Relaxed point defects in Ag2CuSbS4 (I-42m)

Each is one defect in a periodic cell, named by the atoms that it adds and removes. Nearby atoms may have rearranged, and its site needn't be the most stable one. Unless it was free, the lattice is the bulk crystal's, which may come from another functional.

Ag in place of one Sb atom (Ag13Cu6S24Sb5, charge -2), loosely relaxed in r2SCAN:
48
Lattice="-2.7258 8.1773 6.0248 -2.7258 -8.1773 6.0248 8.1773 2.7258 6.0248" pbc="T T T"
Cu 0.004 -0.001 0.009
Ag 0.05 -2.628 3.044
Ag 2.653 -0.069 3.042
Ag 0.006 2.685 3.056
S 3.991 1.44 4.628
S -1.473 1.498 4.577
S -1.367 -4.045 4.657
S 1.45 -1.452 4.652
S 1.439 3.999 4.684
Cu 2.706 -2.662 5.992
Sb 5.428 0.03 5.99
Ag -0.025 0.063 6.001
Cu -2.701 2.656 6.02
Sb 0.007 5.434 6.005
Cu -2.66 -2.731 6.099
Cu 2.685 2.672 6.109
S -1.368 -6.837 7.387
S 1.404 -4.033 7.398
S -1.436 -1.419 7.417
S 4.07 -1.411 7.37
S 6.836 1.407 7.399
S 4.051 4.001 7.369
S -1.399 4.06 7.366
S 1.429 6.84 7.352
S 1.442 1.411 7.462
Ag -0.144 -2.653 9.041
Ag -2.727 -0.019 8.964
Ag 2.697 0.036 9.027
Ag 0.093 2.728 9.01
Ag 5.422 -2.678 9.077
Ag 5.451 2.747 9.137
Ag 2.727 5.425 9.062
S 1.323 -1.351 10.629
S 4.229 1.175 10.65
S -1.295 1.304 10.648
S 4.131 -4.159 10.695
S -4.119 -1.304 10.693
S 1.288 4.148 10.74
S 4.146 6.764 10.723
Sb 2.718 -2.731 12.043
Cu 0.053 -0.003 12.017
Sb -2.675 2.722 12.024
Sb 2.799 2.706 11.969
S 4.17 -1.337 13.395
S 1.374 1.326 13.382
S 4.093 4.179 13.417
Ag -0.031 2.699 15.039
Ag 2.718 -0.021 15.066

Ag in place of one Sb atom (Ag13Cu6S24Sb5, charge -3, atomic moments summing to 0.8 μB), loosely relaxed in r2SCAN:
48
Lattice="-2.7258 8.1773 6.0248 -2.7258 -8.1773 6.0248 8.1773 2.7258 6.0248" pbc="T T T"
Cu 0 -0.004 0.011
Ag 0.035 -2.626 3.042
Ag 2.671 -0.078 3.048
Ag 0.016 2.674 3.047
S 1.445 -1.457 4.645
S -1.469 1.496 4.585
S 3.994 1.461 4.625
S -1.379 -4.051 4.671
S 1.431 4.018 4.695
Cu 2.712 -2.661 5.989
Sb 5.429 0.038 5.98
Ag -0.023 0.055 6.005
Cu -2.697 2.661 6.026
Sb 0.006 5.433 6.015
Cu -2.68 -2.72 6.098
Cu 2.681 2.675 6.097
S -1.367 -6.853 7.393
S 1.409 -4.039 7.386
S -1.446 -1.44 7.428
S 4.078 -1.423 7.361
S 6.833 1.411 7.407
S 4.046 4.01 7.37
S -1.417 4.074 7.374
S 1.433 6.848 7.36
S 1.45 1.43 7.47
Ag -2.724 -0.007 8.948
Ag -0.108 -2.67 9.025
Ag 2.706 0.014 8.992
Ag 0.077 2.742 8.999
Ag 5.423 -2.684 9.087
Ag 5.44 2.758 9.131
Ag 2.727 5.42 9.066
S 1.326 -1.348 10.634
S 4.218 1.16 10.639
S -1.288 1.3 10.647
S 4.119 -4.154 10.704
S -4.115 -1.301 10.699
S 1.282 4.15 10.742
S 4.156 6.753 10.721
Cu 0.054 -0.004 12.022
Sb -2.681 2.714 12.02
Sb 2.816 2.701 11.957
Sb 2.708 -2.723 12.058
S 4.163 -1.345 13.399
S 1.376 1.326 13.385
S 4.094 4.199 13.431
Ag -0.019 2.701 15.026
Ag 2.725 -0.022 15.068

Ag in place of one Sb atom (Ag13Cu6S24Sb5, charge -5, atomic moments summing to 0.8 μB), loosely relaxed in r2SCAN:
48
Lattice="-2.7258 8.1773 6.0248 -2.7258 -8.1773 6.0248 8.1773 2.7258 6.0248" pbc="T T T"
Ag 0.03 2.769 3.065
S -1.418 1.418 4.504
S 1.518 -1.458 4.626
S 3.905 1.543 4.606
S -1.406 -3.999 4.728
S 1.321 4.117 4.769
Sb 5.406 0.053 5.935
Ag 0.032 0.007 5.998
Cu 2.649 2.746 6.087
Cu -2.702 8.128 6.064
Sb -0.057 5.436 6.364
S 4.067 4.033 7.342
S -1.403 -6.838 7.421
S 1.404 -4.002 7.405
S 4.159 -1.479 7.39
S -1.493 -1.389 7.413
S 6.857 1.359 7.424
S -1.711 3.784 7.427
S 1.667 7.045 7.365
S 1.414 1.492 7.471
Ag 2.784 0.05 8.874
Ag -0.223 -2.695 9.024
Ag 0.031 2.83 9.003
Ag 2.644 5.407 9.026
Ag 0.055 8.038 9.017
Ag -2.745 -0.057 9.056
Ag 5.457 2.697 9.057
Ag -2.546 5.459 9.075
S 1.348 -1.321 10.488
S -1.316 1.363 10.63
S 4.126 6.751 10.643
S 4.134 -4.192 10.702
S -4.108 -1.368 10.749
S 4.091 1.291 10.688
S 1.389 4.068 10.777
Cu 0.067 -0.004 11.804
Cu 5.447 5.355 11.788
Sb 2.693 -2.705 11.983
Cu 0.045 5.489 12.041
Cu 5.422 0.074 12.106
Sb -2.705 2.738 12.055
Sb 2.815 2.716 12.263
S 4.134 -1.35 13.369
S 1.209 1.148 13.386
S 4.342 4.346 13.47
Ag -0.008 2.637 15.007
Ag 2.745 0.029 15.062
Ag 2.825 5.386 15.156

Ag in place of one Sb atom (Ag13Cu6S24Sb5, charge -1, atomic moments summing to 0.8 μB), loosely relaxed in r2SCAN:
48
Lattice="-2.7258 8.1773 6.0248 -2.7258 -8.1773 6.0248 8.1773 2.7258 6.0248" pbc="T T T"
Ag 0.088 -2.629 3.006
Ag 2.636 -0.064 3.042
Ag -0.013 2.681 3.043
S -1.386 -4.035 4.609
S 4.012 1.414 4.636
S -1.446 1.468 4.593
S 1.434 -1.447 4.652
S 1.427 3.992 4.678
Cu -2.643 -2.746 6.044
Cu 2.696 -2.67 5.999
Ag -0.007 0.035 6.014
Sb 5.431 0.014 6.007
Cu -2.701 2.663 6.002
Cu 8.158 2.736 6.031
Sb -0.006 5.425 6.011
Cu 2.68 2.661 6.08
S 4.04 4.007 7.345
S -1.371 -6.832 7.375
S 1.387 -4.02 7.406
S -1.446 -1.437 7.393
S 4.04 -1.383 7.393
S 6.82 1.407 7.407
S -1.38 4.019 7.384
S 1.402 6.841 7.358
S 1.45 1.413 7.451
Ag -0.148 -2.646 9.049
Ag -2.65 -0.091 9.031
Ag 0.144 2.727 9.029
Ag 2.737 5.439 9.022
Ag 2.711 0.086 9.058
Ag 5.45 2.784 9.106
S 1.324 -1.337 10.647
S 4.133 -4.145 10.675
S -4.142 -1.318 10.707
S -1.304 1.344 10.659
S 4.178 1.286 10.715
S 1.314 4.174 10.743
S 4.138 6.743 10.724
Sb 2.724 -2.73 12.025
Cu 0.013 0.006 12.024
Sb 2.758 2.735 12.036
Sb -2.702 2.755 12.025
S 4.169 -1.331 13.373
S 1.37 1.308 13.398
S 4.157 4.106 13.435
Ag -0.024 2.705 15.033
Ag 2.72 5.463 15.032
Ag 2.743 -0.059 15.074

Cu in place of one S atom (Ag12Cu7S23Sb6, charge +1), loosely relaxed in r2SCAN:
48
Lattice="-2.7258 8.1773 6.0248 -2.7258 -8.1773 6.0248 8.1773 2.7258 6.0248" pbc="T T T"
Ag -0.398 3.105 3.346
S -1.45 1.285 4.642
S 4.056 1.485 4.693
S 1.413 4.097 4.718
S -1.079 -3.978 4.778
S 1.344 -1.562 4.784
Cu -2.645 -2.697 5.978
Sb 5.432 0.01 6.041
Sb -0.051 5.496 6.043
Sb -0.049 -0.066 6.061
Cu 2.619 2.669 6.07
Sb 0.017 -5.667 6.329
S 1.255 7.066 7.348
S 1.49 -4.077 7.439
S 4.084 -1.401 7.427
S 1.364 1.301 7.422
S 6.784 1.435 7.444
S -1.363 3.978 7.352
S -1.444 -1.433 7.455
S 3.81 4.002 7.55
Ag -2.583 5.546 8.875
Ag 0.036 -2.799 8.99
Ag 2.605 5.742 9.014
Ag 2.62 -0.136 9.092
Ag 5.289 2.661 9.089
Ag 0.116 2.826 9.054
Ag -2.525 0.088 9.202
Ag 0.28 7.783 9.451
S 4.025 -4.101 10.724
S -4.133 -1.25 10.657
S 4.063 1.199 10.718
S -1.213 1.477 10.747
S 1.408 4.175 10.719
S 4.155 6.8 10.719
S 1.198 -1.361 10.771
Cu 5.37 -2.485 11.199
Cu 5.074 10.575 11.721
Cu 5.436 5.401 12.014
Sb 2.46 -2.845 12.139
Cu 0.032 0.119 12.08
Sb 2.758 2.71 12.062
Cu 0.086 5.39 12.14
S 4.189 -1.539 13.293
S 4.266 3.987 13.424
S 1.468 1.237 13.468
Ag 3.38 5.902 14.703
Ag 2.938 -0.135 15.045
Ag 0.034 2.602 14.983

Cu in place of one S atom (Ag12Cu7S23Sb6, charge -1), loosely relaxed in r2SCAN:
48
Lattice="-2.7258 8.1773 6.0248 -2.7258 -8.1773 6.0248 8.1773 2.7258 6.0248" pbc="T T T"
Ag -0.47 2.9 3.351
S -1.166 -4.153 4.549
S 4.123 1.452 4.615
S -1.486 1.274 4.746
S 1.401 4.092 4.707
S 1.321 -1.497 4.792
Cu -2.426 -2.586 5.668
Cu 2.709 2.672 5.891
Sb -0.035 5.487 6.024
Sb 0.035 0.026 6.182
S 1.27 7.076 7.331
S 1.427 -4.145 7.366
S -1.381 -1.47 7.376
S 4.034 -1.403 7.386
S 1.537 1.432 7.401
S 6.798 1.431 7.422
S -1.365 4.016 7.393
S -3.241 -3.764 7.545
S 3.706 3.941 7.453
Ag -2.583 5.599 8.921
Ag 0.055 -2.835 8.986
Ag 5.373 -2.777 9.044
Ag 0.128 2.744 9.049
Ag 5.328 2.873 8.965
Ag 2.59 5.617 8.991
Ag 2.62 -0.138 9.126
Ag -2.582 0.011 9.067
Ag 0.288 7.742 9.426
S 4.157 1.274 10.62
S 1.202 -1.412 10.708
S -4.154 -1.258 10.664
S -1.256 1.393 10.675
S 1.377 4.136 10.748
S 4.164 6.766 10.677
S 3.935 -4.018 10.837
Cu 5.067 10.633 11.693
Cu 5.202 -2.401 11.794
Cu 0.051 0.08 12.018
Sb 2.806 2.682 12.035
Cu 0.017 5.39 12.114
Cu 5.419 5.44 12.094
Sb 2.733 8.158 12.058
Sb -2.784 2.486 12.214
Sb 2.493 -2.555 12.469
S 1.493 1.207 13.427
S 4.137 4.083 13.467
Ag 0.087 2.642 14.947
Ag 2.964 -0.275 14.983

Cu in place of one S atom (Ag12Cu7S23Sb6, charge -3), loosely relaxed in r2SCAN:
48
Lattice="-2.7258 8.1773 6.0248 -2.7258 -8.1773 6.0248 8.1773 2.7258 6.0248" pbc="T T T"
S -0.086 -0.178 1.821
Ag 2.152 0.208 2.859
Ag -0.392 2.972 3.676
S -1.248 -4.048 4.443
S 3.904 1.224 4.39
S 1.517 4.141 4.811
S 1.464 -1.2 5.048
S -1.544 1.313 5.029
Cu -2.541 -2.716 5.758
Cu 2.756 2.493 5.87
Sb -0.204 -5.62 6.045
Sb -0.044 5.539 5.989
Sb -0.065 0.01 6.451
S 1.394 -4.233 7.275
S 4.134 -1.356 7.258
Cu -2.464 -6.252 7.363
S -3.281 -4.157 7.425
S 3.931 3.704 7.387
S -1.576 4.226 7.366
S 1.244 7.007 7.402
S -1.514 -1.637 7.497
S 1.491 1.55 7.507
Ag 2.589 5.333 8.829
Ag 5.765 2.84 8.885
Ag 0.178 -2.871 8.968
Ag 2.816 -0.109 9.026
Ag -2.683 0.032 9.026
Ag -0.149 2.861 8.986
Ag 5.273 -2.63 9.113
Ag -2.188 5.49 9.371
S 3.875 -4.239 10.463
S -4.232 -1.371 10.536
S 4.001 6.691 10.546
S 1.323 -1.415 10.637
S 4.278 1.314 10.57
S -1.305 1.328 10.67
S 1.321 4.079 10.724
Cu 0.012 -0.072 12.001
Sb 2.81 2.645 11.981
Sb 2.816 8.337 11.967
Cu 0.024 5.383 12.116
Cu 5.231 5.544 12.137
Sb 2.697 -2.835 12.186
S 1.568 1.05 13.329
S 4.002 4.109 13.484
Ag -0.036 2.337 14.786
Ag 2.981 -0.505 14.944
Cu 2.54 2.696 17.664

Cu in place of one Sb atom (Ag12Cu7S24Sb5, charge -4, atomic moments summing to 1.6 μB), loosely relaxed in r2SCAN:
48
Lattice="-2.7258 8.1773 6.0248 -2.7258 -8.1773 6.0248 8.1773 2.7258 6.0248" pbc="T T T"
Ag 0.147 -2.549 3.04
Ag -0.015 2.584 3.061
S 3.962 1.462 4.636
S -1.36 -4.012 4.677
S -1.329 1.337 4.705
S 1.411 4.02 4.655
S 1.33 -1.337 4.793
Cu 2.69 -2.645 6.005
Cu -0.013 0.03 6.021
Cu -2.635 2.601 5.986
Cu -2.68 -2.661 6.062
Cu 2.633 2.681 6.085
Sb 0.013 5.445 6.114
S -1.369 -1.296 7.285
S 1.309 1.341 7.333
S -1.379 -6.891 7.392
S 1.372 -4.019 7.4
S 4.106 -1.439 7.364
S 6.819 1.4 7.39
S -1.51 4.001 7.428
S 4.057 3.999 7.373
S 1.54 6.965 7.433
Ag 2.663 0.035 8.892
Ag 2.671 -5.472 9.019
Ag -0.243 -2.608 8.99
Ag -2.678 -0.057 8.965
Ag 0.102 2.733 8.964
Ag 5.476 -2.691 9.112
Ag 2.73 5.433 9.076
Ag -0.052 7.991 9.122
Ag 5.478 2.777 9.15
S 1.31 -1.331 10.59
S 4.147 1.18 10.601
S 4.102 -4.136 10.699
S -4.116 -1.3 10.666
S -1.275 1.319 10.652
S 1.283 4.135 10.736
S 4.229 6.698 10.712
Sb 2.688 -2.702 12.045
Cu 0.072 0.006 11.99
Sb -2.697 2.711 12.028
Sb 2.812 2.718 12.045
Sb 2.726 8.183 11.963
Cu 5.45 10.881 12.029
S 4.189 -1.355 13.391
S 1.315 1.297 13.415
S 4.175 4.248 13.466
Ag 2.737 -0.02 15.049

Cu in place of one Sb atom (Ag12Cu7S24Sb5, charge -3, atomic moments summing to 0.9 μB), loosely relaxed in r2SCAN:
48
Lattice="-2.7258 8.1773 6.0248 -2.7258 -8.1773 6.0248 8.1773 2.7258 6.0248" pbc="T T T"
Ag 0.108 -2.499 3.031
Ag -0.039 2.546 3.048
S 4.003 1.432 4.627
S -1.343 -4.017 4.655
S -1.347 1.365 4.736
S 1.408 4.009 4.675
S 1.315 -1.337 4.796
Cu 2.662 -2.629 6.01
Cu -0.033 0.031 6.016
Cu -2.654 2.629 6.048
Sb 0.023 5.447 6.005
Cu -2.662 -2.688 6.071
Cu 2.655 2.65 6.091
S -1.359 -1.316 7.288
S 1.309 1.319 7.323
S -1.348 -6.893 7.404
S 1.367 -4.024 7.411
S 4.08 -1.431 7.371
S 6.819 1.425 7.395
S 4.058 3.981 7.383
S -1.397 4.107 7.389
S 1.44 6.862 7.372
Ag -2.667 -0.03 8.934
Ag 2.643 0.039 8.914
Ag 2.688 -5.449 9.011
Ag -0.224 -2.594 9.011
Ag 0.119 2.702 8.963
Ag 5.451 -2.664 9.113
Ag 2.744 5.409 9.073
Ag -0.062 8.001 9.138
Ag 5.466 2.785 9.2
S 1.309 -1.342 10.62
S 4.168 1.141 10.61
S -1.274 1.314 10.648
S 4.124 -4.151 10.705
S -4.093 -1.304 10.672
S 1.241 4.172 10.736
S 4.203 6.726 10.722
Cu -5.43 -0.009 12.043
Cu 0.061 0.002 12.023
Sb -2.69 2.714 12.026
Sb 2.812 2.731 11.96
Sb 2.724 8.187 12.003
Sb 2.701 -2.721 12.052
S 4.192 -1.367 13.4
S 1.375 1.35 13.389
S 4.11 4.213 13.457
Ag 2.727 -0.034 15.038

Cu in place of one Sb atom (Ag12Cu7S24Sb5, charge -5, atomic moments summing to 0.9 μB), loosely relaxed in r2SCAN:
48
Lattice="-2.7258 8.1773 6.0248 -2.7258 -8.1773 6.0248 8.1773 2.7258 6.0248" pbc="T T T"
Ag 0.024 2.664 3.081
S 3.861 1.566 4.615
S -1.37 -3.988 4.682
S -1.271 1.285 4.65
S 1.358 -1.337 4.754
S 1.303 4.112 4.758
Cu -2.579 2.519 5.913
Cu 2.692 -2.649 6.008
Cu 0.025 -0.015 6.015
Cu 8.154 2.715 6.012
Cu -2.69 -2.636 6.051
Cu 2.588 2.709 6.117
Sb -0.046 5.513 6.297
S 4.156 -1.453 7.344
S -1.371 -1.289 7.282
S -1.406 -6.863 7.392
S 1.353 -3.993 7.403
S 1.282 1.34 7.354
S 6.821 1.382 7.385
S -1.589 3.879 7.445
S 4.041 4.009 7.367
S 1.665 7.095 7.465
Ag 2.737 0.051 8.842
Ag -0.307 -2.629 9.024
Ag -2.679 -0.135 9.026
Ag 0.116 2.761 8.987
Ag -2.521 5.584 9.04
Ag 5.486 2.747 9.112
Ag 2.72 5.47 9.082
Ag -0.003 8.005 9.112
S 1.336 -1.323 10.515
S -1.302 1.349 10.614
S 4.103 -4.135 10.665
S -4.159 -1.333 10.688
S 4.082 1.269 10.659
S 4.3 6.629 10.716
S 1.342 4.11 10.762
Cu 0.046 -0.012 11.833
Sb 2.731 8.197 11.875
Sb 2.675 -2.708 12.009
Sb -2.71 2.727 12.036
Sb 2.779 2.71 12.222
S 4.177 -1.36 13.358
S 1.188 1.163 13.427
S 4.314 4.273 13.489
Ag 2.72 -0.048 15.036
Ag -0.064 2.672 15.024
Ag 2.826 5.445 15.115

Sb in place of one S atom (Ag12Cu6S23Sb7, charge -1), loosely relaxed in r2SCAN:
48
Lattice="-2.7258 8.1773 6.0248 -2.7258 -8.1773 6.0248 8.1773 2.7258 6.0248" pbc="T T T"
Sb 1.13 1.108 1.696
Ag -0.238 2.971 2.995
S -1.342 -3.987 4.594
S 1.314 4.002 4.636
S 1.457 -1.368 4.69
S -1.466 1.414 4.719
S 4.067 1.389 4.707
Cu 7.996 2.659 5.911
Sb -0.069 -5.483 6.049
Cu -2.665 -2.723 5.981
Sb 0.001 0.008 6.009
Cu 2.696 2.737 5.974
Sb 0.054 5.527 6.032
Sb 5.388 -0.059 6.095
Cu -2.713 2.784 6.082
S 1.393 -4.05 7.322
S 4.088 4.019 7.319
S 4.002 -1.487 7.437
S -1.373 -1.407 7.382
S 1.402 1.402 7.376
S 6.817 1.357 7.376
S -1.353 4.11 7.386
S 1.637 6.773 7.381
Ag -0.012 -2.842 9.029
Ag -2.665 0.011 9.036
Ag 2.71 0 9.043
Ag -0.022 2.733 9.008
Ag 5.459 2.727 9.034
Ag -2.62 5.557 9.025
Ag 0.348 8.067 9.044
Ag 5.51 -2.713 9.099
Ag 2.858 5.356 9.106
S 4.051 -4.16 10.594
S 1.258 -1.327 10.632
S -4.129 -1.265 10.675
S 4.129 1.326 10.685
S -1.299 1.369 10.683
S 1.322 4.12 10.671
S 4.132 6.779 10.746
Sb 2.694 -2.715 11.958
Cu 0.031 0.076 12.034
Sb 2.744 2.747 12.045
Cu 0 5.429 12.006
S 4.002 -1.198 13.291
S 1.377 1.334 13.412
S 4.133 4.131 13.432
Ag -0.102 2.683 14.976
Ag 2.759 -0.009 15.149

Sb in place of one Cu atom (Ag12Cu5S24Sb7, charge +2), loosely relaxed in r2SCAN:
48
Lattice="-2.7258 8.1773 6.0248 -2.7258 -8.1773 6.0248 8.1773 2.7258 6.0248" pbc="T T T"
Sb 0.033 -0.016 0.341
Ag -0.081 2.789 3.032
S 1.386 -1.42 4.594
S -1.404 1.419 4.634
S -1.423 -4.036 4.689
S 4.049 1.424 4.676
S 1.416 4.061 4.657
Cu -2.718 -2.668 6.035
Sb 0.011 -0.007 5.963
Cu -2.714 2.716 6.013
Cu 2.686 2.709 6.006
Sb 0.064 5.402 6.076
S 4.039 4.03 7.347
S 1.526 -3.937 7.401
S 3.927 -1.521 7.381
S -1.364 -1.389 7.37
S 1.395 1.377 7.353
S -1.375 4.015 7.378
S 1.441 6.848 7.391
S -1.045 -6.497 7.586
S 6.475 1.089 7.599
Ag -2.678 0.11 8.921
Ag -0.002 -2.722 9.017
Ag 2.697 0.002 9.012
Ag -0.024 2.616 9.033
Ag -2.683 5.373 9.021
Ag 2.789 5.435 9.045
Ag 5.314 2.845 9.118
Ag 0.077 8.112 9.069
S -4.081 -1.31 10.606
S 1.304 4.108 10.599
S 4.125 -4.122 10.676
S 1.315 -1.329 10.658
S -1.332 1.27 10.703
S 4.104 1.286 10.684
S 4.15 6.773 10.706
Cu 0.003 5.434 11.917
Cu 0.027 -0.004 12.027
Sb 2.708 2.736 11.986
Sb -2.536 2.913 11.976
Sb 2.546 8.002 12
Sb 2.667 -2.651 12.096
S 4.129 -1.285 13.411
S 1.328 1.333 13.365
S 4.094 4.144 13.359
Ag 2.63 0.015 15.04
Ag -0.026 2.636 15.017
Ag 2.786 5.516 15.03
